Relaxed structures from a DFT study of these cases:
- tricarbonyl(1,3-cyclohexadiene)ruthenium adsorbed on a full inhibitor layer of acetic acid (bound by AcOH → C2H3O2* + ½ H2; 7.6 per nm²) on bare Ru(0001)
- the reaction [C2H3O2]* + Ru(chd)(CO)3 → [C2H3O2]Ru(chd)(CO)2* + CO (Ru(chd)(CO)3 = tricarbonyl(1,3-cyclohexadiene)ruthenium) at a full inhibitor layer of acetic acid (bound by AcOH → C2H3O2* + ½ H2; 7.6 per nm²) on bare Ru(0001)
- the reaction Ru(chd)(CO)3 → Ru(chd)(CO)2* + CO* (Ru(chd)(CO)3 = tricarbonyl(1,3-cyclohexadiene)ruthenium) at a full inhibitor layer of acetic acid (bound by AcOH → C2H3O2* + ½ H2; 7.6 per nm²) on bare Ru(0001)
- the reaction Ru(chd)(CO)3 → C9H7O3Ru* + H* (by C-H scission; Ru(chd)(CO)3 = tricarbonyl(1,3-cyclohexadiene)ruthenium) at a full inhibitor layer of acetic acid (bound by AcOH → C2H3O2* + ½ H2; 7.6 per nm²) on bare Ru(0001)
- tricarbonyl(1,3-cyclohexadiene)ruthenium adsorbed on a full inhibitor layer of acetic acid (bound by AcOH → C2H3O2* + ½ H2; 7.6 per nm²), less one molecule per cell, on bare Ru(0001)
- the reaction Ru(chd)(CO)3 → C9H7O3Ru* + H* (by C-H scission; Ru(chd)(CO)3 = tricarbonyl(1,3-cyclohexadiene)ruthenium) at a full inhibitor layer of acetic acid (bound by AcOH → C2H3O2* + ½ H2; 7.6 per nm²), less one molecule per cell, on bare Ru(0001)
- the reaction [C2H3O2]* + Ru(chd)(CO)3 → [C2H3O2]Ru(chd)(CO)2* + CO (Ru(chd)(CO)3 = tricarbonyl(1,3-cyclohexadiene)ruthenium) at a full inhibitor layer of acetic acid (bound by AcOH → C2H3O2* + ½ H2; 7.6 per nm²), less one molecule per cell, on bare Ru(0001)
- the reaction Ru(chd)(CO)3 → Ru(chd)(CO)2* + CO* (Ru(chd)(CO)3 = tricarbonyl(1,3-cyclohexadiene)ruthenium) at a full inhibitor layer of acetic acid (bound by AcOH → C2H3O2* + ½ H2; 7.6 per nm²), less one molecule per cell, on bare Ru(0001)

They can include metastable forms and reference structures, such as a clean host or a free molecule. Learned potentials proposed many of the starting structures, and made any amorphous part.

A slab (C33H44O27Ru101), relaxed in r2SCAN+rVV10 with the first 50 atoms held:
205
Lattice="13.485 0 0 -6.7425 11.6784 0 0 0 30" pbc="T T F"
Ru 0 1.557 6
Ru 2.697 1.557 6
Ru 5.394 1.557 6
Ru 8.091 1.557 6
Ru 10.788 1.557 6
Ru -1.349 3.893 6
Ru 1.348 3.893 6
Ru 4.045 3.893 6
Ru 6.742 3.893 6
Ru 9.439 3.893 6
Ru -2.697 6.229 6
Ru 0 6.229 6
Ru 2.697 6.229 6
Ru 5.394 6.229 6
Ru 8.091 6.229 6
Ru -4.046 8.564 6
Ru -1.349 8.564 6
Ru 1.348 8.564 6
Ru 4.045 8.564 6
Ru 6.742 8.564 6
Ru -5.394 10.9 6
Ru -2.697 10.9 6
Ru 0 10.9 6
Ru 2.697 10.9 6
Ru 5.394 10.9 6
Ru 1.348 0.779 8.126
Ru 4.045 0.779 8.126
Ru 6.742 0.779 8.126
Ru 9.439 0.779 8.126
Ru 12.136 0.779 8.126
Ru 0 3.114 8.126
Ru 2.697 3.114 8.126
Ru 5.394 3.114 8.126
Ru 8.091 3.114 8.126
Ru 10.788 3.114 8.126
Ru -1.349 5.45 8.126
Ru 1.348 5.45 8.126
Ru 4.045 5.45 8.126
Ru 6.742 5.45 8.126
Ru 9.439 5.45 8.126
Ru -2.697 7.786 8.126
Ru 0 7.786 8.126
Ru 2.697 7.786 8.126
Ru 5.394 7.786 8.126
Ru 8.091 7.786 8.126
Ru -4.046 10.121 8.126
Ru -1.349 10.121 8.126
Ru 1.348 10.121 8.126
Ru 4.045 10.121 8.126
Ru 6.742 10.121 8.126
Ru 0.003 1.561 10.249
Ru 4.05 3.888 10.248
Ru 2.688 6.223 10.242
Ru 5.389 6.223 10.248
Ru 1.35 8.566 10.249
Ru 4.045 8.569 10.242
Ru 2.701 1.552 10.255
Ru 5.4 1.555 10.257
Ru 8.09 1.557 10.255
Ru 10.793 1.561 10.26
Ru -1.348 3.893 10.257
Ru 1.351 3.896 10.253
Ru 6.747 3.894 10.261
Ru 9.443 3.888 10.266
Ru -2.704 6.23 10.252
Ru -0.004 6.23 10.251
Ru 8.091 6.221 10.254
Ru -4.044 8.559 10.254
Ru -1.35 8.567 10.257
Ru 6.748 8.566 10.251
Ru -5.402 10.895 10.26
Ru -2.696 10.898 10.259
Ru -0.005 10.898 10.258
Ru 2.696 10.904 10.255
Ru 5.4 10.908 10.251
Ru 5.393 7.782 12.234
Ru 1.353 0.75 12.286
Ru 4.074 0.792 12.296
Ru 6.776 0.751 12.296
Ru 9.484 0.795 12.302
Ru 12.142 0.779 12.294
Ru 0.038 3.113 12.295
Ru 2.68 3.119 12.289
Ru 5.395 3.09 12.295
Ru 8.098 3.122 12.301
Ru 10.823 3.14 12.31
Ru -1.37 5.446 12.284
Ru 4.039 5.444 12.272
Ru 9.4 5.441 12.308
Ru 1.336 5.481 12.293
Ru 6.684 5.472 12.306
Ru -2.693 7.796 12.299
Ru 0.023 7.774 12.286
Ru 2.733 7.801 12.277
Ru 8.083 7.785 12.282
Ru -4.064 10.144 12.299
Ru -1.366 10.095 12.306
Ru 1.338 10.133 12.291
Ru 4.046 10.104 12.279
Ru 6.726 10.075 12.306
O 1.399 0.577 14.342
O 12.007 0.754 14.345
O -1.451 5.335 14.338
O 4.11 5.453 14.323
O 0.183 7.642 14.34
O 7.957 7.849 14.333
O 4.022 9.916 14.35
O 6.956 0.567 14.35
O 9.762 0.846 14.367
O 4.229 0.94 14.365
O 5.343 2.887 14.361
O 0.266 3.1 14.357
O 2.507 3.141 14.354
O 8.131 3.304 14.352
O 11.014 3.342 14.399
O 9.142 5.313 14.37
O 6.343 5.603 14.417
O 1.299 5.699 14.361
O 3.007 7.924 14.354
O -2.625 7.956 14.353
O 6.657 9.68 14.395
O -1.477 9.889 14.37
O 1.284 10.275 14.361
O -4.164 10.355 14.384
C 10.894 0.818 14.929
C 4.85 1.879 14.933
C 1.387 3.105 14.931
C -1.931 4.343 14.944
C 8.559 4.341 14.928
C 5.201 5.48 14.945
C 0.798 6.71 14.922
C 7.281 8.72 14.934
C -2.067 8.925 14.933
C 3.561 8.901 14.929
C -4.743 11.328 14.942
C 0.786 11.284 14.93
C 10.912 0.849 16.43
C 5.025 1.78 16.423
C 1.387 3.107 16.432
C -1.854 4.404 16.442
C 8.381 4.383 16.418
C 5.097 5.343 16.44
C 0.93 6.832 16.413
C 7.178 8.552 16.425
C 3.716 8.822 16.422
C -2.084 8.922 16.435
C 0.855 11.341 16.426
C -4.737 11.402 16.441
H 6.45 7.765 16.622
H 2.725 0.483 16.743
H 4.949 0.742 16.734
H 7.672 0.698 16.748
H 5.999 2.182 16.697
H 7.378 4.044 16.661
H 5.2 4.285 16.676
H -0.812 4.523 16.728
H 3.91 7.794 16.723
H 1.016 7.882 16.679
H 4.524 9.47 16.75
H 1.021 0.032 16.79
H 11.882 1.194 16.783
H 10.11 1.486 16.801
H 0.509 2.589 16.812
H 2.291 2.644 16.815
H 1.367 4.144 16.771
H -2.402 5.284 16.782
H 8.549 5.389 16.799
H 4.112 5.664 16.772
H 1.804 6.287 16.763
H -2.842 8.234 16.804
H 8.138 8.222 16.821
H -1.104 8.598 16.792
H -2.268 9.93 16.806
H 1.707 10.775 16.79
H -0.058 10.903 16.837
H 3.998 11.517 16.803
H 4.253 2.36 16.932
H 11.231 3.507 16.905
H 9.08 3.69 16.885
H 0.035 6.433 16.893
H 2.789 9.13 16.905
H 6.849 9.466 16.91
H -4.449 10.456 16.887
H 5.886 5.88 16.96
O 8.15 2.105 19.045
O 1.14 9.066 19.085
O -2.694 11.461 19.176
C 7.619 1.225 19.552
C 0.703 9.987 19.609
C -1.659 11.463 19.667
Ru 0.037 11.511 20.552
H 2.478 10.854 21.958
H 5.188 1.721 22.057
H 9.329 1.653 22.083
H 7.38 2.883 22.134
C 1.586 11.444 22.145
C 6.11 1.166 22.2
C 0.422 10.717 22.561
C -0.774 11.472 22.59
C 8.575 1.155 22.696
C 7.276 1.974 22.729
H 0.419 9.648 22.732
H -1.731 11.004 22.784
H 9.003 1.072 23.702
H 7.053 2.299 23.752

A slab (C33H44O27Ru101), relaxed in r2SCAN+rVV10 with the first 50 atoms held:
205
Lattice="13.485 0 0 -6.7425 11.6784 0 0 0 30" pbc="T T F"
Ru 0 1.557 6
Ru 2.697 1.557 6
Ru 5.394 1.557 6
Ru 8.091 1.557 6
Ru 10.788 1.557 6
Ru -1.349 3.893 6
Ru 1.348 3.893 6
Ru 4.045 3.893 6
Ru 6.742 3.893 6
Ru 9.439 3.893 6
Ru -2.697 6.229 6
Ru 0 6.229 6
Ru 2.697 6.229 6
Ru 5.394 6.229 6
Ru 8.091 6.229 6
Ru -4.046 8.564 6
Ru -1.349 8.564 6
Ru 1.348 8.564 6
Ru 4.045 8.564 6
Ru 6.742 8.564 6
Ru -5.394 10.9 6
Ru -2.697 10.9 6
Ru 0 10.9 6
Ru 2.697 10.9 6
Ru 5.394 10.9 6
Ru 1.348 0.779 8.126
Ru 4.045 0.779 8.126
Ru 6.742 0.779 8.126
Ru 9.439 0.779 8.126
Ru 12.136 0.779 8.126
Ru 0 3.114 8.126
Ru 2.697 3.114 8.126
Ru 5.394 3.114 8.126
Ru 8.091 3.114 8.126
Ru 10.788 3.114 8.126
Ru -1.349 5.45 8.126
Ru 1.348 5.45 8.126
Ru 4.045 5.45 8.126
Ru 6.742 5.45 8.126
Ru 9.439 5.45 8.126
Ru -2.697 7.786 8.126
Ru 0 7.786 8.126
Ru 2.697 7.786 8.126
Ru 5.394 7.786 8.126
Ru 8.091 7.786 8.126
Ru -4.046 10.121 8.126
Ru -1.349 10.121 8.126
Ru 1.348 10.121 8.126
Ru 4.045 10.121 8.126
Ru 6.742 10.121 8.126
Ru 0.004 1.562 10.248
Ru 4.05 3.889 10.248
Ru 2.688 6.224 10.243
Ru 5.389 6.223 10.248
Ru 4.045 8.569 10.242
Ru 2.701 1.553 10.254
Ru 5.4 1.556 10.257
Ru 8.09 1.557 10.254
Ru 10.793 1.562 10.259
Ru -1.348 3.893 10.257
Ru 1.351 3.896 10.253
Ru 6.747 3.894 10.261
Ru 9.443 3.888 10.267
Ru -2.705 6.23 10.253
Ru -0.004 6.23 10.252
Ru 8.091 6.221 10.255
Ru -4.044 8.558 10.254
Ru -1.35 8.566 10.257
Ru 1.35 8.566 10.25
Ru 6.748 8.566 10.251
Ru -5.402 10.895 10.259
Ru -2.696 10.898 10.259
Ru -0.005 10.898 10.258
Ru 2.696 10.904 10.255
Ru 5.4 10.907 10.25
Ru 5.393 7.782 12.235
Ru 1.353 0.75 12.284
Ru 4.073 0.792 12.295
Ru 6.775 0.751 12.296
Ru 9.485 0.795 12.301
Ru 12.143 0.779 12.289
Ru 0.038 3.114 12.295
Ru 2.68 3.119 12.289
Ru 5.394 3.09 12.294
Ru 8.098 3.121 12.301
Ru 10.823 3.14 12.31
Ru -1.37 5.446 12.284
Ru 4.038 5.445 12.272
Ru 9.399 5.441 12.311
Ru 1.335 5.481 12.295
Ru 6.684 5.471 12.307
Ru -2.693 7.796 12.3
Ru 0.023 7.774 12.288
Ru 2.733 7.802 12.278
Ru 8.083 7.785 12.283
Ru -4.064 10.144 12.298
Ru -1.367 10.095 12.306
Ru 1.337 10.134 12.292
Ru 4.046 10.104 12.279
Ru 6.726 10.075 12.305
O 1.398 0.578 14.339
O 12.016 0.753 14.337
O -1.452 5.337 14.339
O 4.11 5.456 14.323
O 0.183 7.645 14.342
O 7.953 7.849 14.335
O 4.022 9.919 14.35
O 6.956 0.573 14.35
O 9.771 0.846 14.366
O 4.225 0.938 14.363
O 5.337 2.887 14.359
O 0.265 3.101 14.357
O 2.506 3.141 14.354
O 8.129 3.296 14.353
O 11.014 3.342 14.4
O 9.138 5.307 14.378
O 6.344 5.599 14.419
O 1.298 5.702 14.363
O 3.006 7.927 14.355
O -2.626 7.96 14.354
O 6.655 9.682 14.391
O -1.478 9.893 14.37
O 1.283 10.281 14.363
O -4.166 10.355 14.381
C 10.905 0.821 14.923
C 4.844 1.878 14.93
C 1.387 3.106 14.931
C -1.934 4.345 14.945
C 8.559 4.331 14.932
C 5.201 5.481 14.945
C 0.798 6.712 14.925
C 7.275 8.721 14.934
C -2.071 8.931 14.934
C 3.556 8.906 14.93
C -4.745 11.327 14.94
C 0.79 11.293 14.931
C 10.932 0.867 16.423
C 5.024 1.783 16.419
C 1.386 3.108 16.432
C -1.862 4.411 16.444
C 8.38 4.362 16.424
C 5.094 5.352 16.441
C 0.928 6.83 16.416
C 7.161 8.553 16.424
C 3.698 8.834 16.425
C -2.093 8.932 16.436
C -4.739 11.399 16.437
C 0.878 11.359 16.426
H 6.419 7.779 16.616
H 2.718 0.484 16.741
H 4.969 0.745 16.738
H 7.659 0.719 16.745
H 5.993 2.205 16.678
H 7.361 4.065 16.656
H 5.163 4.292 16.68
H -0.819 4.505 16.734
H 3.897 7.809 16.732
H 0.996 7.88 16.692
H 1.017 0.022 16.789
H 11.897 1.233 16.767
H 10.123 1.498 16.786
H 0.511 2.586 16.813
H 2.292 2.648 16.816
H 1.363 4.145 16.772
H -2.39 5.306 16.778
H 8.587 5.354 16.822
H 4.119 5.703 16.773
H 1.809 6.295 16.764
H 8.112 8.207 16.827
H -2.886 8.282 16.802
H -1.133 8.559 16.797
H 4.498 9.488 16.759
H -2.229 9.947 16.806
H 1.759 10.83 16.776
H 4.037 11.537 16.81
H 4.247 2.354 16.932
H 11.201 3.526 16.909
H 9.049 3.632 16.881
H 0.039 6.412 16.893
H 2.764 9.136 16.898
H 6.843 9.472 16.908
H -4.444 10.455 16.883
H -0.006 10.884 16.857
H 5.898 5.869 16.959
H 6.869 1.749 18.719
H 9.139 0.735 18.768
O 1.276 9.267 19.144
O -2.922 11.397 19.199
H 9.27 2.342 19.448
C 8.844 1.346 19.622
C 7.335 1.452 19.653
C 0.66 10.041 19.724
C -1.93 11.377 19.774
Ru -0.268 11.376 20.721
H 3.239 11.534 20.724
H 5.792 2.508 20.848
C 9.383 0.745 20.928
C 6.676 1.882 20.85
H 10.05 1.455 21.432
C 8.253 0.384 21.868
C 7.167 1.304 22.044
C -0.948 10.255 22.114
H 1.798 11.488 22.744
H 6.677 1.471 22.995
O -1.324 9.586 22.966

A slab (C24H36O24Ru100), relaxed in r2SCAN+rVV10 with the first 50 atoms held:
184
Lattice="13.485 0 0 -6.7425 11.6784 0 0 0 25" pbc="T T F"
Ru 0 1.557 6
Ru 2.697 1.557 6
Ru 5.394 1.557 6
Ru 8.091 1.557 6
Ru 10.788 1.557 6
Ru -1.349 3.893 6
Ru 1.348 3.893 6
Ru 4.045 3.893 6
Ru 6.742 3.893 6
Ru 9.439 3.893 6
Ru -2.697 6.229 6
Ru 0 6.229 6
Ru 2.697 6.229 6
Ru 5.394 6.229 6
Ru 8.091 6.229 6
Ru -4.046 8.564 6
Ru -1.349 8.564 6
Ru 1.348 8.564 6
Ru 4.045 8.564 6
Ru 6.742 8.564 6
Ru -5.394 10.9 6
Ru -2.697 10.9 6
Ru 0 10.9 6
Ru 2.697 10.9 6
Ru 5.394 10.9 6
Ru 1.348 0.779 8.126
Ru 4.045 0.779 8.126
Ru 6.742 0.779 8.126
Ru 9.439 0.779 8.126
Ru 12.136 0.779 8.126
Ru 0 3.114 8.126
Ru 2.697 3.114 8.126
Ru 5.394 3.114 8.126
Ru 8.091 3.114 8.126
Ru 10.788 3.114 8.126
Ru -1.349 5.45 8.126
Ru 1.348 5.45 8.126
Ru 4.045 5.45 8.126
Ru 6.742 5.45 8.126
Ru 9.439 5.45 8.126
Ru -2.697 7.786 8.126
Ru 0 7.786 8.126
Ru 2.697 7.786 8.126
Ru 5.394 7.786 8.126
Ru 8.091 7.786 8.126
Ru -4.046 10.121 8.126
Ru -1.349 10.121 8.126
Ru 1.348 10.121 8.126
Ru 4.045 10.121 8.126
Ru 6.742 10.121 8.126
Ru 0.003 1.562 10.248
Ru 4.05 3.889 10.248
Ru 2.688 6.224 10.242
Ru 5.389 6.223 10.248
Ru 4.045 8.569 10.242
Ru 2.701 1.552 10.254
Ru 5.4 1.555 10.258
Ru 8.09 1.556 10.255
Ru 10.793 1.561 10.26
Ru -1.348 3.893 10.257
Ru 1.351 3.896 10.253
Ru 6.747 3.894 10.261
Ru 9.443 3.888 10.266
Ru -2.705 6.229 10.252
Ru -0.004 6.23 10.252
Ru 8.091 6.221 10.254
Ru -4.044 8.558 10.254
Ru -1.35 8.567 10.257
Ru 1.35 8.566 10.25
Ru 6.748 8.566 10.25
Ru -5.402 10.895 10.259
Ru -2.696 10.898 10.259
Ru -0.005 10.898 10.259
Ru 2.696 10.904 10.256
Ru 5.4 10.908 10.25
Ru 5.393 7.782 12.234
Ru 1.353 0.75 12.285
Ru 4.074 0.792 12.296
Ru 6.776 0.751 12.298
Ru 9.485 0.795 12.302
Ru 12.143 0.779 12.291
Ru 0.038 3.114 12.294
Ru 2.68 3.119 12.288
Ru 5.395 3.09 12.294
Ru 8.098 3.122 12.3
Ru 10.823 3.14 12.31
Ru -1.37 5.446 12.283
Ru 4.038 5.444 12.272
Ru 9.4 5.441 12.309
Ru 1.335 5.481 12.294
Ru 6.684 5.471 12.306
Ru -2.693 7.796 12.298
Ru 0.023 7.774 12.287
Ru 2.733 7.802 12.278
Ru 8.083 7.785 12.282
Ru -4.064 10.144 12.298
Ru -1.367 10.095 12.306
Ru 1.337 10.134 12.294
Ru 4.046 10.104 12.279
Ru 6.726 10.076 12.305
O 1.4 0.578 14.342
O 12.013 0.754 14.339
O -1.451 5.337 14.337
O 4.11 5.456 14.322
O 0.182 7.645 14.342
O 7.953 7.85 14.334
O -2.629 7.955 14.35
O 4.023 9.917 14.35
O 6.957 0.572 14.354
O 9.768 0.847 14.368
O 4.227 0.94 14.365
O 5.34 2.888 14.359
O 0.265 3.101 14.357
O 2.506 3.142 14.354
O 8.131 3.301 14.351
O 11.014 3.343 14.398
O 9.14 5.311 14.374
O 6.343 5.602 14.417
O 1.298 5.701 14.363
O 3.005 7.926 14.355
O 6.656 9.683 14.392
O -1.48 9.889 14.369
O 1.284 10.281 14.367
O -4.165 10.355 14.384
C 10.901 0.822 14.926
C 4.847 1.879 14.932
C 1.386 3.107 14.93
C -1.933 4.345 14.944
C 8.56 4.336 14.929
C 5.201 5.482 14.944
C 0.797 6.711 14.924
C 7.275 8.721 14.933
C -2.074 8.926 14.931
C 3.557 8.905 14.929
C -4.742 11.327 14.942
C 0.791 11.292 14.936
C 10.929 0.863 16.427
C 5.023 1.786 16.422
C 1.386 3.109 16.432
C -1.862 4.41 16.442
C 8.381 4.371 16.42
C 5.094 5.352 16.44
C 0.927 6.827 16.416
C 7.162 8.552 16.423
C 3.703 8.83 16.424
C -2.1 8.923 16.432
C -4.738 11.4 16.441
C 0.876 11.354 16.433
H 6.419 7.777 16.615
H 2.719 0.486 16.742
H 4.965 0.748 16.739
H 5.991 2.202 16.694
H 7.362 4.072 16.653
H 5.165 4.293 16.679
H -0.819 4.505 16.733
H 3.901 7.806 16.729
H 0.995 7.878 16.688
H 1.017 0.024 16.79
H 7.655 0.711 16.761
H 11.895 1.23 16.769
H 10.12 1.49 16.797
H 0.51 2.588 16.812
H 2.291 2.65 16.815
H 1.362 4.145 16.771
H -2.39 5.304 16.777
H 8.587 5.363 16.816
H 4.119 5.701 16.772
H 1.81 6.293 16.761
H 8.112 8.204 16.826
H -2.893 8.272 16.795
H -1.141 8.548 16.793
H 4.503 9.485 16.757
H -2.233 9.938 16.804
H 1.759 10.827 16.781
H 4.038 11.532 16.811
H 4.245 2.358 16.93
H 11.202 3.525 16.907
H 9.05 3.643 16.88
H 0.04 6.408 16.892
H 2.769 9.136 16.895
H 6.842 9.47 16.908
H -4.447 10.453 16.882
H -0.009 10.874 16.857
H 5.898 5.869 16.958

A slab (C33H44O27Ru101), relaxed in r2SCAN+rVV10 with the first 50 atoms held:
205
Lattice="13.485 0 0 -6.7425 11.6784 0 0 0 30" pbc="T T F"
Ru 0 1.557 6
Ru 2.697 1.557 6
Ru 5.394 1.557 6
Ru 8.091 1.557 6
Ru 10.788 1.557 6
Ru -1.349 3.893 6
Ru 1.348 3.893 6
Ru 4.045 3.893 6
Ru 6.742 3.893 6
Ru 9.439 3.893 6
Ru -2.697 6.229 6
Ru 0 6.229 6
Ru 2.697 6.229 6
Ru 5.394 6.229 6
Ru 8.091 6.229 6
Ru -4.046 8.564 6
Ru -1.349 8.564 6
Ru 1.348 8.564 6
Ru 4.045 8.564 6
Ru 6.742 8.564 6
Ru -5.394 10.9 6
Ru -2.697 10.9 6
Ru 0 10.9 6
Ru 2.697 10.9 6
Ru 5.394 10.9 6
Ru 1.348 0.779 8.126
Ru 4.045 0.779 8.126
Ru 6.742 0.779 8.126
Ru 9.439 0.779 8.126
Ru 12.136 0.779 8.126
Ru 0 3.114 8.126
Ru 2.697 3.114 8.126
Ru 5.394 3.114 8.126
Ru 8.091 3.114 8.126
Ru 10.788 3.114 8.126
Ru -1.349 5.45 8.126
Ru 1.348 5.45 8.126
Ru 4.045 5.45 8.126
Ru 6.742 5.45 8.126
Ru 9.439 5.45 8.126
Ru -2.697 7.786 8.126
Ru 0 7.786 8.126
Ru 2.697 7.786 8.126
Ru 5.394 7.786 8.126
Ru 8.091 7.786 8.126
Ru -4.046 10.121 8.126
Ru -1.349 10.121 8.126
Ru 1.348 10.121 8.126
Ru 4.045 10.121 8.126
Ru 6.742 10.121 8.126
Ru 0.004 1.562 10.243
Ru 4.048 3.889 10.243
Ru 2.686 6.224 10.24
Ru 5.389 6.225 10.247
Ru 1.35 8.568 10.249
Ru 4.048 8.566 10.241
Ru 2.703 1.551 10.254
Ru 5.399 1.553 10.255
Ru 8.093 1.554 10.252
Ru 10.79 1.56 10.258
Ru -1.348 3.894 10.255
Ru 1.35 3.897 10.25
Ru 6.749 3.896 10.252
Ru 9.443 3.892 10.266
Ru -2.706 6.229 10.254
Ru -0.006 6.23 10.252
Ru 8.091 6.224 10.264
Ru -4.044 8.56 10.259
Ru -1.352 8.566 10.255
Ru 6.747 8.57 10.263
Ru -5.406 10.89 10.264
Ru -2.7 10.898 10.259
Ru -0.004 10.899 10.256
Ru 2.697 10.905 10.257
Ru 5.408 10.9 10.255
Ru 5.392 7.783 12.242
Ru 1.355 0.753 12.281
Ru 4.079 0.796 12.304
Ru 6.777 0.755 12.293
Ru 9.488 0.794 12.315
Ru 12.142 0.781 12.277
Ru 0.038 3.113 12.29
Ru 2.677 3.122 12.286
Ru 5.394 3.092 12.281
Ru 8.098 3.118 12.288
Ru 10.824 3.137 12.307
Ru -1.373 5.444 12.288
Ru 4.034 5.445 12.268
Ru 9.396 5.437 12.319
Ru 1.333 5.482 12.293
Ru 6.68 5.459 12.299
Ru -2.689 7.798 12.3
Ru 0.024 7.775 12.285
Ru 2.731 7.801 12.277
Ru 8.089 7.777 12.297
Ru -4.065 10.147 12.298
Ru -1.368 10.1 12.298
Ru 1.336 10.139 12.295
Ru 4.043 10.096 12.275
Ru 6.728 10.065 12.349
H 7.487 7.351 14.162
O 1.412 0.595 14.325
O 6.941 0.592 14.339
O 12.033 0.751 14.298
O 5.332 2.93 14.326
O 0.26 3.095 14.342
O 2.498 3.154 14.342
O 8.131 3.256 14.324
O -1.467 5.324 14.342
O 4.099 5.486 14.314
O 0.17 7.635 14.333
O 2.951 7.937 14.348
O 3.972 9.922 14.321
O 9.79 0.822 14.391
O 4.234 0.977 14.383
O 11.01 3.326 14.383
O 9.117 5.275 14.395
O 6.333 5.542 14.387
O 1.281 5.692 14.355
O -2.583 7.968 14.353
O -1.459 9.909 14.351
O 1.248 10.292 14.368
O -4.144 10.38 14.357
O 6.59 9.809 14.452
C 10.937 0.757 14.921
C 4.817 1.951 14.932
C 1.38 3.089 14.923
C -1.955 4.33 14.945
C 8.561 4.271 14.935
C 5.191 5.546 14.932
C 0.756 6.686 14.923
H -4.59 8.266 14.869
C -2.003 8.931 14.934
C 3.445 8.95 14.922
C -4.742 11.337 14.929
C 0.711 11.283 14.934
C 7.888 7.895 15.049
C 6.968 9.021 15.382
H 7.932 7.129 15.819
C 11.073 0.689 16.411
C 4.933 1.989 16.427
C 1.378 3.029 16.418
C 8.385 4.241 16.423
C -1.911 4.378 16.442
C 5.114 5.68 16.423
C 0.798 6.753 16.42
C -1.968 8.916 16.429
C 3.48 8.987 16.413
C 0.646 11.313 16.431
C -4.779 11.356 16.419
H 7.317 4.254 16.628
O 6.588 9.206 16.57
H 11.686 1.532 16.729
H 5.97 2.205 16.686
H 4.097 5.94 16.709
H 0.877 7.79 16.737
H 4.524 9.037 16.722
H -0.4 11.366 16.727
H 4.88 11.456 16.66
H 0.991 0.028 16.761
H 2.729 0.358 16.789
H 7.886 0.535 16.792
H 0.489 2.518 16.778
H 2.263 2.516 16.781
H 4.312 2.8 16.808
H 8.779 3.299 16.807
H 1.39 4.047 16.811
H -0.874 4.294 16.762
H -2.299 5.338 16.785
H 1.636 6.175 16.805
H -0.133 6.352 16.82
H 5.821 6.434 16.778
H -2.377 7.988 16.816
H 2.991 8.118 16.84
H -0.941 9.042 16.763
H -2.546 9.758 16.812
H 3 9.899 16.76
H -4.596 10.365 16.822
H 10.112 0.713 16.919
H 4.626 1.052 16.882
H 11.001 3.57 16.884
H 5.375 4.731 16.891
H 8.863 5.082 16.913
H 1.097 10.428 16.869
O -3.816 6.833 18.305
C 8.723 7.506 18.312
H 4.468 7.546 18.401
Ru 7.207 8.53 18.657
H 4.667 9.951 19.033
C -0.615 1.526 19.218
C 5.151 7.866 19.176
C -5.372 10.075 19.198
H 6.127 5.925 19.426
C 5.277 9.231 19.572
C 6.098 6.971 19.71
O -4.843 10.948 19.743
O 12 1.104 19.794
C 7.07 7.613 20.572
H 7.907 6.996 20.889
C 5.54 9.55 21.032
H 5.894 10.577 21.121
C 6.568 8.576 21.629
H 4.597 9.5 21.589
H 7.419 9.123 22.041
H 6.133 8.009 22.461
